Relaxed structures: amorphous SiO2/HfO2 with an oxide layer of 75% Ta and 25% Nd

Each slab has the added oxide between SiO2 below and HfO2 above. Learned potentials melted, quenched and relaxed it. DFT then relaxed only its middle, for up to 12 steps.

A slab (Hf24Nd2O114Si24Ta6), relaxed in r2SCAN:
170
Lattice="10.5 0 0 0 10.5 0 0 0 30" pbc="T T F"
O 0.666 5.363 5.316
O 9.705 2.914 5.398
O 2.442 7.147 5.686
O 10.183 0.298 5.825
O 4.953 0.424 5.757
O 7.594 1.298 5.836
O 0.193 8.203 5.923
O 2.316 9.972 5.923
Si 10.303 4.247 6.132
Si 0.956 6.766 6.14
Si 9.18 1.547 6.175
O 4.221 5.457 6.165
O 5.508 2.968 6.292
Si 6.073 1.426 6.439
O 6.653 5.391 6.43
O 4.506 8.368 6.385
Si 0.749 9.684 6.388
Si 3.874 9.891 6.46
O 9.153 5.271 6.591
Si 3.725 6.947 6.622
Si 5.353 4.503 6.809
Si 7.882 5.614 7.435
O 0.578 3.699 7.453
O 0.909 6.389 7.739
O 9.308 1.839 7.773
O 6.154 0.969 8.005
O 0.769 9.697 8.022
O 3.804 10.355 8.024
O 7.91 7.113 8.086
O 3.369 6.848 8.218
O 5.13 4.514 8.43
Si 10.492 2.656 8.549
O 7.689 4.542 8.656
O 1.204 1.643 8.927
Si 2.011 6.292 8.925
Si 4.909 0.551 8.974
Si 0.956 0.087 9.348
Si 6.318 4.759 9.492
O 4.419 1.984 9.6
O 2.139 4.822 9.618
Si 7.601 7.192 9.75
O 9.871 3.293 9.871
O 6.249 6.302 9.963
O 1.615 7.299 10.112
O 5.112 10.182 10.32
O 10.105 10.47 10.252
O 7.357 8.673 10.351
O 2.12 10.133 10.381
O 6.285 3.674 10.645
O 8.7 6.49 10.742
Si 4.972 2.785 10.906
Si 2.388 4.351 11.171
O 3.821 3.741 11.424
Si 10.174 3.173 11.453
O 1.288 3.258 11.63
Si 1.669 7.071 11.714
Si 9.862 0.203 11.837
Si 5.021 0.208 11.875
O 5.417 1.749 12.035
Si 7.309 8.951 11.975
Si 2.204 9.874 11.98
O 9.591 1.787 12.059
O 9.531 4.457 12.143
O 2.388 5.688 12.08
Si 9.378 6.053 12.161
O 0.168 7.021 12.237
O 8.737 9.657 12.308
O 2.417 8.325 12.365
O 3.537 0.087 12.513
O 6.179 9.911 12.609
O 6.897 7.58 12.697
O 0.772 10.355 12.67
O 8.836 6.356 13.668
O 6.571 4.916 13.76
Ta 6.841 6.535 14.31
O 8.988 0.455 14.658
O 0.556 5.432 14.668
O 5.075 7.068 15.111
O 1.08 1.558 15.182
O 0.412 8.511 15.238
Ta 0.154 0.014 15.293
Ta 10.028 6.814 15.332
O 4.249 3.949 15.69
O 8.117 7.437 15.662
O 6.565 2.484 16.236
O 9.046 3.138 16.3
Nd 0.85 3.833 16.293
Ta 4.333 5.728 16.264
Hf 8.067 1.11 16.377
O 6.644 5.489 16.43
O 2.532 5.758 16.697
O 9.939 0.223 17.009
O 10.048 5.885 16.975
O 6.772 10.315 16.997
O 3.228 1.228 17.063
Hf 4.635 2.557 17.105
Ta 7.529 4 17.17
Nd 6.677 7.923 17.568
O 4.649 6.489 17.982
O 3.806 3.912 18.405
O 8.203 1.629 18.48
O 6.236 3.579 18.462
O 8.67 4.393 18.697
O 1.06 4.468 18.708
O 8.55 7.021 18.703
O 5.009 9.435 18.741
O 1.119 1.78 18.756
O 1.155 6.961 18.841
O 1.264 9.766 18.839
Hf 2.842 5.72 18.928
Hf 2.854 0.658 18.994
O 4.836 1.525 18.95
O 8.253 9.606 18.984
Ta 10.025 5.915 19.149
Hf 6.542 0.395 19.18
Hf 10 0.514 19.152
O 6.459 7.388 20.027
O 3.148 7.276 20.245
Hf 1.195 3.154 20.32
Hf 4.852 3.232 20.263
Hf 1.339 8.438 20.331
Hf 8.094 3.235 20.352
Hf 8.262 8.258 20.428
Hf 4.802 8.409 20.418
O 2.959 2.087 20.472
O 9.866 2.076 20.507
O 6.595 1.929 20.597
O 2.985 4.633 20.719
O 10.057 7.233 20.66
O 3.041 9.808 20.748
O 10.022 4.668 20.765
O 10.077 9.795 20.801
O 6.478 4.481 20.861
O 6.503 9.785 20.881
O 1.26 3.43 22.469
O 4.763 3.427 22.464
O 8.261 3.431 22.464
O 1.269 8.68 22.451
O 4.763 8.679 22.462
O 8.262 8.681 22.455
O 1.266 0.71 22.648
O 4.767 0.706 22.661
O 8.264 0.708 22.655
O 1.268 5.955 22.653
O 4.766 5.955 22.654
O 8.266 5.958 22.652
Hf 3.016 4.839 22.948
Hf 6.516 4.841 22.943
Hf 10.014 4.843 22.948
Hf 3.015 10.092 22.94
Hf 6.516 10.093 22.945
Hf 10.015 10.096 22.934
Hf 1.265 2.175 24.049
Hf 4.766 2.178 24.05
Hf 8.266 2.18 24.048
Hf 1.268 7.432 24.037
Hf 4.767 7.426 24.044
Hf 8.267 7.431 24.04
O 3.015 3.472 24.424
O 6.513 3.472 24.419
O 10.009 3.475 24.426
O 3.01 8.724 24.415
O 6.519 8.721 24.417
O 10.017 8.726 24.405
O 3.012 1.029 24.468
O 6.518 1.03 24.476
O 10.018 1.031 24.465
O 3.018 6.281 24.469
O 6.517 6.28 24.468
O 10.017 6.286 24.467

A slab (Hf24Nd2O114Si24Ta6), relaxed in r2SCAN:
170
Lattice="10.5 0 0 0 10.5 0 0 0 30" pbc="T T F"
O 6.724 8.22 5.23
O 9.567 7.525 5.252
O 1.742 6.793 5.707
O 4.538 7.1 5.751
Si 8.147 7.855 6.02
Si 0.199 6.823 6.23
Si 5.357 8.448 6.169
O 7.968 3.675 6.4
O 10.166 5.298 6.48
Si 3.17 6.574 6.48
O 4.016 9.436 6.511
O 6.979 1.038 6.692
O 5.403 3.307 6.68
O 3.407 5.007 6.731
O 8.493 9.266 6.802
O 7.877 6.436 6.864
Si 6.842 2.643 7.028
Si 8.683 5.002 7.086
O 6.141 8.973 7.526
Si 7.304 10.127 7.513
Si 4.506 4.257 7.647
O 0.11 7.643 7.632
O 3.148 7.397 7.884
Si 3.329 9.028 7.959
O 1.824 9.548 8.209
O 6.963 2.756 8.638
O 5.345 5.358 8.56
O 3.683 3.305 8.658
O 8.854 4.557 8.659
Si 0.592 8.653 8.796
O 7.638 0.006 9.04
O 9.391 1.949 9.285
O 4.172 9.455 9.275
O 10.077 9.801 9.279
Si 8.12 3.354 9.615
Si 9.066 0.469 9.7
O 1.085 7.668 9.961
Si 3.149 3.843 10.109
O 2.026 5.054 10.055
Si 5.758 5.194 10.151
O 7.208 4.643 10.387
O 5.36 0.743 10.839
Si 1.679 6.446 10.803
Si 4.3 10.037 10.751
O 2.428 2.657 10.931
O 4.499 4.365 10.852
O 5.671 6.65 10.911
O 7.837 2.509 11.076
O 2.85 0.053 11.248
O 8.941 0.299 11.377
O 3.05 6.947 11.477
Si 4.54 7.292 11.839
O 4.768 8.887 11.806
Ta 6.828 1.189 11.949
Si 2.255 1.395 11.884
O 0.634 6.363 12.054
O 0.738 1.086 12.303
O 10.431 9.005 12.431
Si 10.014 0.062 12.607
O 7.118 10.071 12.91
Si 0.29 7.571 13.077
O 6.066 2.217 13.197
O 3.064 1.726 13.298
O 4.824 6.915 13.422
O 9.417 7.09 13.839
O 9.534 0.407 14.121
O 1.492 7.825 14.118
Nd 6.949 8.297 14.109
O 7.74 5.166 14.228
O 4.364 4.53 14.754
Si 9.062 5.794 14.801
Si 4.511 6.095 14.822
O 10.322 4.769 14.903
Ta 2.829 1.604 15.124
Nd 6.437 3.532 15.053
O 5.266 9.607 15.134
O 7.037 1.131 15.416
O 2.12 10.448 15.357
O 1.533 2.845 15.633
O 5.83 6.575 15.702
O 3.407 6.861 15.811
O 8.613 9.066 15.759
O 9.425 2.472 15.909
Hf 2.079 8.468 15.856
Ta 8.917 0.604 16.017
Si 0.096 3.579 15.969
O 4.4 1.625 16.162
O 8.82 6.524 16.263
Ta 5.788 0.189 16.52
Si 9.272 7.98 16.794
O 0.406 8.095 16.786
O 7.049 3.949 17.226
O 6.375 8.833 17.219
O 10.191 0.13 17.308
Hf 4.937 7.438 17.295
O 3.564 8.95 17.298
O 0.209 4.254 17.414
O 7.559 0.393 17.551
O 8.894 8.295 18.372
O 5.21 0.366 18.721
O 4.816 5.909 18.717
O 1.887 0.326 19.011
O 9.118 2.829 19.025
O 1.877 3.072 19.08
Hf 7.343 4 19.059
O 8.993 5.364 19.102
O 1.797 5.517 19.146
O 1.773 8.337 19.077
Hf 7.052 9.538 19.134
Hf 0.157 9.626 19.095
O 5.358 3.247 19.217
O 5.233 8.359 19.231
Ta 0.219 4.221 19.312
Hf 3.466 9.446 19.367
Hf 3.59 4.22 19.453
O 8.831 0.069 19.639
Hf 5.348 1.585 20.491
Hf 8.816 6.77 20.523
O 7.222 7.925 20.494
Hf 1.912 1.611 20.562
Ta 9.015 1.656 20.596
Hf 5.314 6.841 20.564
Hf 1.717 6.953 20.557
O 10.392 8.014 20.597
O 7.288 2.511 20.678
O 6.958 5.406 20.843
O 3.604 2.737 20.875
O 0.136 2.803 20.85
O 3.493 7.955 20.854
O 6.706 0.047 20.95
O 3.619 0.236 20.976
O 0.228 0.285 20.984
O 0.111 5.425 20.998
O 3.676 5.423 21.026
O 5.331 1.327 22.649
O 8.824 1.333 22.649
O 1.828 6.576 22.644
O 5.323 6.578 22.647
O 8.823 6.581 22.644
O 1.819 1.326 22.652
O 1.825 4.046 22.84
O 5.324 4.049 22.837
O 8.824 4.053 22.844
O 1.822 9.299 22.841
O 5.324 9.3 22.846
O 8.823 9.304 22.84
Hf 0.075 5.165 23.127
Hf 3.574 5.165 23.127
Hf 7.073 5.167 23.127
Hf 0.073 10.418 23.133
Hf 3.573 10.413 23.132
Hf 7.074 10.419 23.134
Hf 1.823 2.579 24.235
Hf 5.325 2.581 24.231
Hf 8.824 2.58 24.236
Hf 1.823 7.826 24.23
Hf 5.323 7.828 24.233
Hf 8.822 7.831 24.229
O 0.071 1.285 24.61
O 3.576 1.284 24.602
O 7.078 1.286 24.609
O 0.076 6.534 24.598
O 3.574 6.532 24.602
O 7.073 6.535 24.601
O 0.075 3.728 24.659
O 3.575 3.726 24.657
O 7.071 3.729 24.656
O 0.072 8.976 24.657
O 3.57 8.975 24.66
O 7.074 8.977 24.659

A slab (Hf24Nd2O114Si24Ta6), relaxed in r2SCAN:
170
Lattice="10.5 0 0 0 10.5 0 0 0 30" pbc="T T F"
O 8.241 4.316 5.312
O 5.349 4.508 5.445
O 0.232 5.026 5.431
O 10.277 2.437 5.834
O 2.716 5.594 5.845
O 0.695 7.567 5.902
Si 9.689 3.949 6.018
Si 6.854 4.629 6.127
O 0.072 10.287 6.08
Si 1.188 6.043 6.249
O 8.18 1.117 6.274
O 2.595 9.152 6.261
Si 3.985 4.705 6.37
O 5.634 1.477 6.494
Si 9.772 1.103 6.632
O 3.477 3.138 6.609
O 6.851 6.189 6.637
Si 0.996 9.025 6.568
O 5.046 8.304 7.073
Si 7.044 1.832 7.189
Si 4.295 1.884 7.306
O 6.988 3.467 7.278
Si 3.743 9.258 7.41
O 3.729 0.395 7.623
O 9.613 4.097 7.645
O 4.532 5.652 7.621
Si 5.669 6.847 7.576
O 0.929 5.877 7.86
O 0.747 9.041 8.179
O 9.845 1.242 8.283
O 7.288 1.22 8.685
O 4.702 2.615 8.691
Si 10.188 5.199 8.683
O 3.22 8.6 8.803
O 8.946 6.193 8.968
O 6.398 7.083 9.001
Si 1.704 8.346 9.336
Si 8.728 1.507 9.446
O 3.088 4.328 9.932
O 0.508 4.585 9.917
Si 7.615 6.465 9.883
O 1.849 6.842 9.979
O 8.776 3.004 10.122
Si 4.173 3.13 10.184
Si 1.892 5.273 10.449
O 1.057 9.208 10.516
O 9.016 0.497 10.69
O 7.072 5.189 10.673
O 3.429 1.839 10.946
O 8.088 7.589 10.979
O 5.224 3.721 11.24
Si 8.977 3.525 11.676
O 5.347 0.393 11.969
O 9.609 4.994 11.99
Si 3.734 0.75 12.099
Si 6.357 4.589 12.141
O 1.783 5.329 12.071
Si 1.344 9.315 12.077
O 2.896 9.842 12.104
Si 9.542 0.813 12.204
O 9.942 2.378 12.332
O 7.573 3.525 12.48
Si 7.731 7.477 12.546
O 0.29 10.397 12.649
O 6.634 6.263 12.819
O 1.175 7.882 12.788
Ta 0.277 6.161 12.957
O 6.901 8.764 13.082
O 8.287 0.548 13.193
O 9.084 7.209 13.435
Ta 6.452 0.252 13.47
O 3.502 1.151 13.654
O 5.488 4.394 13.656
O 5.992 1.886 14.327
O 0.304 5.627 14.683
Nd 5.465 7.443 14.659
Si 5.305 3.309 14.837
O 5.357 9.846 14.754
O 3.693 3.31 15.236
Ta 3.414 10.487 15.206
O 1.517 0.092 15.288
O 0.575 8.23 15.601
O 3.398 8.521 15.61
O 7.65 7.918 15.696
Hf 9.591 6.864 15.893
O 8.751 10.381 16.017
O 6.024 3.524 16.31
O 5.569 6.104 16.354
Ta 0.16 10.07 16.531
O 3.903 0.954 16.617
O 2.982 5.668 16.65
Si 7.941 9.141 16.729
O 8.437 5.388 16.839
Ta 2.82 3.871 16.86
Hf 2.185 7.513 16.926
O 1.065 3.821 17.298
O 0.38 1.18 17.406
O 0.453 6.431 17.362
O 9.302 8.515 17.444
Ta 6.699 5.143 17.46
O 6.673 9.537 17.65
O 1.287 9.134 17.891
Nd 5.574 1.694 18.211
O 3.672 3.278 18.471
O 3.588 7.492 18.588
O 6.601 3.75 18.791
O 6.46 6.593 18.804
O 9.219 3.3 18.906
Hf 10.417 5.005 18.9
Hf 5.426 8.468 19.031
O 4.449 10.236 19.026
O 9.159 6.669 19.165
Hf 0.065 1.786 19.293
O 9.674 10.304 19.265
Hf 0.007 8.26 19.386
O 1.147 6.428 19.789
O 1.107 3.632 19.931
O 1.855 1.252 20.014
O 7.037 1.387 20.02
O 6.927 8.677 20.364
Hf 2.962 3.217 20.478
Hf 7.872 3.4 20.505
Hf 2.896 6.945 20.493
O 1.726 8.777 20.505
Hf 3.103 10.305 20.511
Hf 7.794 6.647 20.6
Hf 8.176 10.338 20.579
O 9.347 4.956 20.931
O 3.695 5.076 20.862
O 4.312 8.456 20.947
O 4.175 1.623 20.999
O 9.404 1.624 21.033
O 6.81 5.012 21.014
O 9.387 8.495 21.053
O 2.983 3.307 22.643
O 8.232 3.301 22.644
O 2.982 6.802 22.643
O 8.232 6.804 22.643
O 2.981 10.301 22.642
O 8.231 10.303 22.644
O 0.262 3.302 22.839
O 5.511 3.302 22.841
O 0.26 6.798 22.84
O 5.511 6.804 22.838
O 0.258 10.301 22.84
O 5.512 10.303 22.84
Hf 4.399 1.552 23.124
Hf 9.647 1.552 23.126
Hf 9.647 5.05 23.126
Hf 4.397 5.053 23.126
Hf 9.646 8.549 23.125
Hf 4.397 8.553 23.125
Hf 1.735 3.301 24.229
Hf 6.984 3.302 24.23
Hf 1.734 6.799 24.229
Hf 6.983 6.802 24.228
Hf 1.733 10.3 24.227
Hf 6.985 10.302 24.23
O 3.031 1.553 24.595
O 8.282 1.555 24.601
O 3.031 5.055 24.602
O 8.278 5.053 24.598
O 0.59 8.55 24.65
O 3.032 8.552 24.6
O 8.282 8.552 24.602
O 0.59 1.552 24.652
O 5.839 1.552 24.655
O 0.588 5.05 24.656
O 5.838 5.054 24.653
O 5.84 8.555 24.652

A slab (Hf24Nd2O114Si24Ta6), relaxed in r2SCAN:
170
Lattice="10.5 0 0 0 10.5 0 0 0 30" pbc="T T F"
O 6.974 1.133 5.398
O 1.548 0.157 5.622
O 4.211 0.313 5.579
O 9.504 0.503 5.588
O 8.792 3.213 5.588
Si 8.408 1.641 5.987
O 10.424 8.464 6.116
Si 5.689 0.572 6.249
O 9.564 5.928 6.236
Si 2.854 0.858 6.294
Si 0.152 10.073 6.282
O 3.076 2.492 6.369
Si 8.686 4.574 6.533
O 7.142 5.053 6.515
O 6.045 9.573 6.743
Si 9.586 7.378 7.013
O 4.683 4.481 7.131
O 8.088 7.968 7.112
O 5.433 1.809 7.285
Si 4.251 2.934 7.431
O 8.391 1.663 7.621
Si 5.97 5.375 7.578
O 5.741 6.997 7.657
Si 6.633 8.383 7.656
O 2.651 0.529 7.904
O 0.215 10.229 7.917
O 0.504 2.255 7.959
O 9.149 4.119 8.027
Si 9.465 2.589 8.423
Si 1.196 0.878 8.538
O 10.138 7.206 8.546
O 3.826 2.789 8.97
O 6.43 4.784 9.014
O 6.766 9.087 9.098
O 8.968 2.499 10.007
Si 0.201 6.777 10.003
O 1.306 0.99 10.12
O 1.741 6.22 10.105
O 6.918 0.845 10.257
Si 6.777 9.773 10.5
Si 5.979 4.79 10.565
O 9.663 5.723 10.718
Si 7.59 2.179 10.81
O 4.442 5.32 10.828
O 10.462 8.103 10.957
O 6.416 3.284 11.068
Si 2.852 5.671 11.238
O 5.393 9.443 11.235
O 2.561 9.528 11.342
O 7.981 9.146 11.373
Si 2.116 0.638 11.46
O 7.087 5.675 11.475
O 3.708 0.986 11.924
Si 8.648 5.586 11.979
Si 9.314 8.538 11.982
Si 4.055 9.878 11.962
O 2.171 4.482 12.07
O 2.967 6.978 12.23
O 8.004 1.819 12.371
O 1.17 1.192 12.614
O 9.095 4.4 12.947
O 8.875 7.119 12.884
O 9.871 9.631 13.02
Nd 0.802 3.257 13.235
O 4.115 9.064 13.396
Si 2.973 7.909 13.516
O 1.645 8.721 13.944
Ta 7.069 2.114 13.978
O 5.408 1.279 14.242
Si 0.341 9.573 14.313
O 3.297 6.83 14.738
O 7.356 8.763 14.74
O 2.804 2.445 14.817
O 8.098 1.156 15.043
Ta 8.548 7.461 15.048
O 0.394 0.503 15.101
O 6.749 3.611 15.121
O 10.045 8.618 15.345
O 10.011 5.878 15.451
Ta 4.012 1.403 15.584
O 7.291 6.083 15.633
O 0.037 3.085 15.703
O 3.11 10.186 16.034
Si 0.193 1.546 16.304
Ta 3.264 6.295 16.506
Ta 6.683 4.69 16.642
O 1.907 4.941 16.739
Nd 7.598 10.07 16.65
Ta 10.467 4.767 16.755
O 4.887 5.23 16.778
O 4.85 2.442 16.904
O 4.689 7.839 16.913
O 2.007 7.625 17.02
O 8.463 7.864 17.009
Si 4.095 9.376 17.023
O 5.372 10.343 16.953
O 9.406 1.256 17.306
O 1.47 1.585 17.271
O 8.609 4.2 17.286
O 10.409 6.122 18.431
O 6.676 3.736 18.588
O 6.87 6.307 18.617
O 3.544 9.097 18.611
O 6.97 1.213 18.661
Hf 8.552 2.526 18.708
O 0.061 3.456 18.735
O 3.45 6.441 18.77
O 10.396 8.759 18.837
O 3.498 1.139 18.876
O 3.451 3.662 18.884
Hf 1.567 7.539 18.939
Hf 8.639 7.529 18.935
O 6.953 8.906 18.86
Hf 5.15 2.274 18.964
Hf 1.888 2.372 19.023
Hf 5.234 7.536 19.055
O 8.936 0.856 20.095
O 1.504 0.822 20.295
Hf 10.424 4.87 20.261
Hf 3.416 5.006 20.32
Hf 6.893 4.955 20.277
Hf 3.478 10.239 20.311
Hf 7.054 10.323 20.28
O 8.709 6.049 20.408
O 1.577 6.066 20.403
Hf 10.436 10.065 20.354
O 5.284 0.802 20.517
O 5.201 6.097 20.535
O 8.596 3.523 20.579
O 5.243 3.543 20.731
O 1.792 8.79 20.673
O 5.086 8.766 20.704
O 1.664 3.577 20.782
O 8.666 8.821 20.753
O 3.428 4.688 22.396
O 6.94 4.686 22.399
O 10.436 4.688 22.399
O 3.432 9.936 22.391
O 6.94 9.936 22.393
O 10.435 9.937 22.392
O 3.431 2.159 22.591
O 6.936 2.159 22.589
O 10.433 2.16 22.594
O 3.434 7.408 22.592
O 6.933 7.407 22.588
O 10.432 7.407 22.592
Hf 1.682 3.275 22.883
Hf 5.183 3.273 22.875
Hf 8.685 3.277 22.881
Hf 1.682 8.522 22.874
Hf 5.184 8.523 22.876
Hf 8.683 8.524 22.874
Hf 3.432 0.684 23.978
Hf 6.935 0.688 23.978
Hf 10.433 0.684 23.98
Hf 3.432 5.936 23.983
Hf 6.933 5.939 23.982
Hf 10.432 5.937 23.985
O 5.18 4.642 24.347
O 1.685 9.887 24.348
O 5.184 9.891 24.347
O 8.686 9.891 24.349
O 1.682 1.83 24.409
O 5.184 1.832 24.401
O 8.683 1.834 24.408
O 1.685 4.641 24.359
O 8.688 4.642 24.358
O 1.682 7.084 24.406
O 5.184 7.084 24.409
O 8.679 7.085 24.406

A slab (Hf24Nd2O114Si24Ta6), relaxed in r2SCAN:
170
Lattice="10.5 0 0 0 10.5 0 0 0 30" pbc="T T F"
O 3.003 5.303 5.383
O 2.218 7.992 5.416
O 0.328 6.162 5.616
O 0.389 10.054 5.653
O 3.007 0.001 5.946
O 3.948 2.685 5.936
Si 1.937 6.441 5.921
O 8.006 0.011 6.074
O 9.13 8.247 6.142
Si 4.059 4.326 6.229
O 5.602 4.932 6.163
Si 1.809 9.397 6.178
O 8.254 5.712 6.38
Si 9.46 9.825 6.437
Si 9.542 6.713 6.494
Si 3.913 1.186 6.655
O 5.473 0.71 6.811
Si 6.841 5.403 7.16
Si 6.946 0.243 7.317
O 2.064 6.485 7.546
O 3.537 4.511 7.709
O 1.465 8.93 7.741
O 9.767 10.467 7.927
O 6.519 6.773 7.983
O 10.076 6.903 8.02
O 3.166 1.264 8.101
O 7.048 4.171 8.215
O 6.835 9.361 8.187
O 7.665 1.368 8.268
Si 1.074 7.456 8.381
Si 9.141 1.09 8.943
Si 6.793 7.977 9.042
O 10.055 2.446 9.179
Si 3.461 4.287 9.279
Si 3.029 0.702 9.634
O 4.864 3.552 9.639
O 2.048 3.6 9.72
Si 6.395 4.136 9.802
O 5.364 7.988 9.794
O 3.543 5.769 9.923
O 3.317 9.612 9.897
O 1.365 7.385 9.95
O 1.537 1.083 10.136
O 7.999 7.824 10.07
Si 0.858 2.569 10.168
O 8.884 0.366 10.355
O 6.06 5.637 10.511
Si 4.782 6.625 10.481
O 4.047 1.42 10.68
O 7.227 3.427 10.948
Si 3.543 8.943 11.379
O 6.484 0.91 11.521
Si 1.011 7.736 11.48
O 10.084 8.42 11.452
O 0.266 2.952 11.618
Si 8.53 8.09 11.574
Si 8.004 0.409 11.688
O 4.067 7.435 11.708
Si 4.926 0.941 11.941
O 2.026 8.926 12.017
O 7.864 9.403 12.244
O 4.369 9.958 12.316
O 1.187 6.492 12.492
O 8.306 6.803 12.5
O 8.722 1.483 12.676
Si 10.169 2.3 12.994
O 4.837 1.868 13.245
Nd 7.054 3.215 13.261
O 0.711 1.275 13.574
O 9.531 3.46 13.954
Si 8.274 6.574 14.112
O 7.21 5.346 14.287
O 0.274 8.386 14.3
Nd 1.917 10.097 14.299
Ta 1.252 6.679 14.416
O 9.697 6.021 14.731
O 2.917 7.625 14.707
O 8.066 7.954 14.912
O 4.529 10.029 14.997
O 6.907 1.473 15.095
O 1.367 4.929 15.066
O 5.386 3.514 15.213
Ta 4.769 1.667 15.376
O 2.829 1.521 15.621
O 5.479 6.872 15.58
Hf 10.113 4.23 15.876
Ta 4.451 8.374 15.867
Hf 9.616 8.54 16.1
O 9.86 2.239 16.21
Hf 6.222 5.113 16.177
O 0.561 10.2 16.253
O 0.83 7.202 16.436
Hf 8.108 1.342 16.654
O 8.14 4.569 16.769
O 8.282 9.892 17.009
O 5.071 1.231 17.113
Hf 1.213 1.428 17.098
O 2.957 8.657 17.105
O 1.273 3.548 17.364
O 4.687 4.758 17.392
O 5.474 8.864 17.432
O 8.843 7.488 17.622
Si 1.822 7.604 17.625
O 7.354 2.229 18.167
O 2.584 6.311 18.329
O 10.194 5.215 18.393
Hf 7.41 8.604 18.44
O 2.684 1.076 18.532
O 6.554 6.193 18.512
O 10.27 1.226 18.582
Hf 4.537 10.388 18.651
O 0.988 8.166 18.854
Ta 1.427 4.705 18.958
Hf 8.244 4.94 19.014
Ta 4.987 5.09 19.21
O 6.474 10.42 19.209
O 3.306 3.928 19.512
O 3.86 9.021 19.83
O 6.234 3.893 19.854
Hf 6.791 1.806 20.031
O 8.54 8.766 20.005
O 8.755 3.259 20.055
O 0.975 3.274 20.158
O 4.701 1.317 20.349
Ta 10.008 1.819 20.319
Hf 2.791 2.09 20.302
Hf 2.651 7.641 20.443
Hf 10.078 7.634 20.373
O 1.232 5.939 20.581
O 8.643 6.038 20.569
O 4.391 6.202 20.608
O 8.403 0.833 20.79
O 1.206 0.905 20.842
O 1.151 8.571 21.237
O 2.992 1.97 22.433
O 6.489 1.971 22.429
O 9.99 1.972 22.43
O 2.992 7.218 22.416
O 6.496 7.221 22.415
O 9.999 7.218 22.413
O 2.995 4.689 22.616
O 6.494 4.692 22.608
O 9.994 4.691 22.613
O 2.994 9.943 22.62
O 6.492 9.945 22.624
O 9.995 9.945 22.617
Hf 1.244 0.559 22.912
Hf 4.743 0.56 22.916
Hf 8.244 0.56 22.913
Hf 1.245 5.806 22.896
Hf 4.744 5.808 22.895
Hf 8.244 5.809 22.894
Hf 2.994 3.224 24.014
Hf 6.493 3.227 24.009
Hf 9.992 3.225 24.012
Hf 2.993 8.467 24.004
Hf 6.494 8.469 24.005
Hf 9.996 8.468 24.001
O 1.239 1.925 24.386
O 4.745 1.929 24.389
O 8.242 1.931 24.385
O 1.244 4.368 24.43
O 4.745 4.373 24.43
O 8.241 4.374 24.428
O 1.244 7.17 24.372
O 4.747 7.175 24.367
O 8.246 7.176 24.367
O 1.244 9.612 24.433
O 4.74 9.616 24.439
O 8.247 9.617 24.434
